Relaxed structures from a DFT study of La on Hf's site in a stack of monoclinic HfO2(010) between TiN(001) electrodes with 3.7 more O per nm²

They can include metastable forms and reference structures, such as a clean host or a free molecule. Learned potentials proposed many of the starting structures, and made any amorphous part.

A periodic cell (Hf55LaN60O120Ti60), relaxed in r2SCAN:
296
Lattice="10.59 0 0 3.6134 10.0883 0 -0.6001 1.0899 30.2853" pbc="T T T"
N 8.774 0.338 0.048
N 4.692 1.199 0.095
N 11.155 2.042 0.099
N 7.039 2.876 0.101
N 2.949 3.744 0.068
N 9.415 4.529 0.118
N 11.812 6.206 0.075
N 7.675 7.081 0.086
N 3.538 7.963 0.076
N 10.033 8.738 0.136
N 5.926 9.65 0.093
N 5.319 5.426 0.153
N 6.745 0.773 2.114
N 2.627 1.624 2.108
N 9.108 2.451 2.109
N 4.991 3.296 2.11
N 11.482 4.136 2.109
N 7.363 4.978 2.136
N 3.258 5.837 2.117
N 9.734 6.643 2.112
N 5.62 7.526 2.105
N 12.094 8.332 2.114
N 7.989 9.184 2.136
N 3.869 10.031 2.115
Ti 8.8 0.343 2.161
Ti 4.689 1.179 2.179
Ti 11.161 2.039 2.16
Ti 7.05 2.888 2.183
Ti 2.933 3.729 2.169
Ti 9.422 4.541 2.18
Ti 5.318 5.417 2.192
Ti 11.793 6.224 2.182
Ti 7.675 7.085 2.186
Ti 3.559 7.951 2.179
Ti 10.038 8.749 2.189
Ti 5.927 9.622 2.17
Ti 9.118 2.444 4.242
Ti 4.995 3.292 4.237
Ti 5.625 7.514 4.233
N 8.803 0.352 4.27
Ti 6.75 0.765 4.263
N 4.688 1.193 4.263
Ti 2.626 1.618 4.256
N 11.167 2.038 4.269
N 7.058 2.871 4.266
N 2.945 3.722 4.255
Ti 11.486 4.136 4.275
N 9.427 4.549 4.266
Ti 7.369 4.965 4.279
N 5.314 5.402 4.265
Ti 3.261 5.832 4.265
N 11.793 6.24 4.272
Ti 9.736 6.652 4.251
N 7.681 7.076 4.254
N 3.569 7.929 4.28
Ti 12.101 8.344 4.254
N 10.048 8.756 4.278
Ti 7.992 9.184 4.287
N 5.934 9.605 4.269
Ti 3.877 10.03 4.31
Ti 4.685 1.201 6.341
Ti 7.067 2.848 6.344
Ti 2.945 3.728 6.338
Ti 9.438 4.535 6.343
Ti 5.318 5.396 6.332
Ti 7.681 7.067 6.326
Ti 8.806 0.351 6.38
N 6.748 0.762 6.42
N 2.631 1.613 6.414
Ti 0.572 2.049 6.373
N 9.12 2.449 6.416
N 5.002 3.291 6.377
N 11.488 4.148 6.414
N 7.375 4.951 6.408
N 3.262 5.836 6.403
Ti 11.799 6.259 6.358
N 9.743 6.647 6.402
N 5.631 7.498 6.384
Ti 3.579 7.94 6.384
N 12.109 8.342 6.431
Ti 10.061 8.753 6.366
N 8 9.181 6.419
Ti 5.938 9.58 6.374
N 3.884 10.029 6.442
N 7.714 7.035 8.327
N 8.795 0.358 8.435
N 4.682 1.185 8.413
N 7.06 2.829 8.427
N 2.951 3.727 8.381
N 9.443 4.533 8.446
N 5.328 5.372 8.396
N 0.588 2.08 8.508
N 11.775 6.274 8.451
N 3.599 7.951 8.549
N 10.046 8.746 8.498
N 5.958 9.587 8.465
Ti 6.784 0.805 8.596
Ti 2.633 1.591 8.57
Ti 4.918 3.302 8.618
Ti 11.532 4.187 8.619
Ti 7.355 4.869 8.566
Ti 3.302 5.872 8.584
Ti 9.688 6.601 8.582
Ti 8.011 9.247 8.57
Ti 3.859 10.029 8.579
Ti 9.16 2.486 8.703
Ti 5.805 7.408 8.682
Ti 12.031 8.337 8.735
O 4.847 3.201 10.406
O 3.255 5.945 10.412
O 9.306 6.662 10.44
O 6.121 7.237 10.417
O 2.478 1.498 10.501
O 1.167 4.141 10.519
O 7.317 4.494 10.461
O 8.165 9.342 10.529
O 6.96 0.871 10.575
O 9.265 2.344 10.579
O 11.859 8.562 10.62
O 3.67 10.282 10.573
Hf 0.716 2.315 11.322
Hf 6.438 2.758 11.432
La 4.177 8.024 11.352
Hf 9.796 8.403 11.433
Hf 8.779 0.445 11.706
Hf 3.52 0.455 11.945
Hf 7.925 5.758 11.911
Hf 2.453 5.19 12.064
O 5.07 1.554 12.575
O 10.208 1.552 12.831
O 9.404 6.902 12.82
O 6.428 4.137 12.946
O 5.716 9.276 12.912
O 10.944 9.305 12.918
O 7.636 1.749 13.005
O 1.024 3.978 13.028
O 8.936 4.412 13.012
O 3.889 6.475 12.96
O 2.892 9.208 13.043
O 2.212 1.665 13.062
O 3.69 4.019 13.103
O 11.994 6.583 13.099
O 8.335 9.201 13.069
O 6.701 6.663 13.183
Hf 5.146 5.404 14.025
Hf 10.441 5.49 13.977
Hf 9.698 10.537 14.047
Hf 4.355 10.46 14.051
Hf 7.859 3.285 14.446
Hf 12.292 8.205 14.438
Hf 2.483 3.172 14.521
Hf 6.991 8.24 14.457
O 6.193 2.148 15.16
O 5.337 7.136 15.22
O 10.644 7.148 15.217
O 0.885 2.03 15.276
O 9.28 4.561 15.532
O 3.146 9.575 15.547
O 8.461 9.629 15.541
O 11.101 9.628 15.525
O 3.974 4.547 15.582
O 1.31 4.571 15.582
O 6.637 4.585 15.581
O 5.8 9.605 15.563
O 3.545 2.052 15.847
O 8.8 2.095 15.842
O 2.665 7.12 15.867
O 7.975 7.145 15.87
Hf 5.209 3.173 16.614
Hf 10.482 3.173 16.613
Hf 4.363 8.193 16.614
Hf 9.663 8.222 16.602
Hf 7.068 10.474 17.045
Hf 12.359 10.491 17.034
Hf 2.595 5.434 17.051
Hf 7.898 5.455 17.051
O 5.152 1.464 17.754
O 10.416 1.472 17.774
O 4.289 6.503 17.777
O 9.598 6.514 17.758
O 1.167 4.046 18.102
O 6.465 4.054 18.102
O 5.628 9.09 18.092
O 10.929 9.106 18.073
O 3.817 4.038 18.17
O 9.106 4.057 18.162
O 2.974 9.096 18.165
O 8.276 9.092 18.162
O 2.502 1.461 18.49
O 7.794 1.471 18.49
O 6.952 6.509 18.5
O 12.246 6.505 18.503
Hf 5.247 5.431 19.2
Hf 10.541 5.438 19.196
Hf 4.406 10.477 19.187
Hf 9.711 10.482 19.193
Hf 2.55 3.167 19.631
Hf 7.846 3.176 19.636
Hf 7.007 8.222 19.629
Hf 12.304 8.217 19.631
O 0.853 2.092 20.346
O 6.143 2.101 20.348
O 5.309 7.14 20.346
O 10.593 7.149 20.335
O 3.986 4.559 20.681
O 9.283 4.562 20.684
O 3.15 9.604 20.676
O 5.788 9.599 20.74
O 8.439 9.611 20.671
O 11.087 9.604 20.742
O 1.332 4.55 20.756
O 6.632 4.554 20.769
O 3.496 2.105 21.087
O 8.815 2.104 21.067
O 2.663 7.139 21.073
O 7.959 7.147 21.076
Hf 5.197 3.175 21.79
Hf 10.503 3.163 21.784
Hf 4.357 8.209 21.772
Hf 9.656 8.214 21.78
Hf 2.602 5.421 22.215
Hf 7.905 5.456 22.223
Hf 7.049 10.472 22.208
Hf 12.361 10.491 22.211
O -0.149 1.478 22.982
O 5.107 1.502 22.978
O 4.288 6.51 22.966
O 9.591 6.527 22.973
O 1.184 4.011 23.294
O 3.812 4.032 23.304
O 6.463 4.047 23.316
O 9.139 4.077 23.323
O 2.97 9.094 23.292
O 5.616 9.064 23.26
O 8.268 9.098 23.264
O 10.934 9.084 23.265
O 7.774 1.52 23.584
O 1.607 6.508 23.593
O 6.93 6.512 23.641
O 2.469 1.419 23.677
Hf 9.746 10.476 24.315
Hf 5.256 5.438 24.363
Hf 10.58 5.418 24.374
Hf 4.399 10.403 24.375
Hf 2.605 3.102 24.801
Hf 7.916 3.21 24.793
Hf 7.08 8.232 24.815
Hf 12.357 8.183 24.8
O 10.753 7.113 25.644
O 6.405 1.945 25.693
O 5.472 7.012 25.651
O 8.563 9.533 25.73
O 1.05 1.821 25.832
O 3.996 4.464 25.779
O 3.225 9.339 25.802
O 11.183 9.692 25.834
O 1.352 4.346 25.895
O 9.366 4.569 25.864
O 5.794 9.518 25.854
O 9.038 2.096 26.032
O 2.771 6.805 25.984
O 8.193 7.086 26.031
O 6.694 4.449 26.057
O 3.657 2.025 26.278
Hf 9.763 8.366 26.828
Hf 5.229 3.139 26.941
Hf 4.247 8 26.854
Hf 10.514 3.145 27.185
Hf 7.959 1.041 27.391
Hf 2.554 5.257 27.375
Hf 8.135 5.575 27.35
Hf 5.952 10.877 27.389
O 9.903 1.25 28.23
O 11.21 5.042 28.221
O 6.35 2.011 28.276
O 1.731 2.588 28.26
O 8.73 3.751 28.271
O 4.16 4.276 28.313
O 5.044 9.097 28.335
O 11.103 9.348 28.294
O 6.538 6.003 28.379
O 3.084 6.965 28.366
O 9.129 7.226 28.361
O 7.549 10.326 28.37
Ti 10.966 5.25 30.12
Ti 3.175 11.108 30.124
Ti 8.53 3.619 30.244
Ti 6.651 6.09 30.187
Ti 5.054 8.689 30.248
Ti 11.433 9.356 30.234
Ti 7.491 10.258 30.178
Ti 6.163 1.915 30.268
Ti 1.99 2.66 30.252
Ti 4.369 4.348 30.27
Ti 2.713 6.975 30.26
Ti 9.091 7.653 30.257
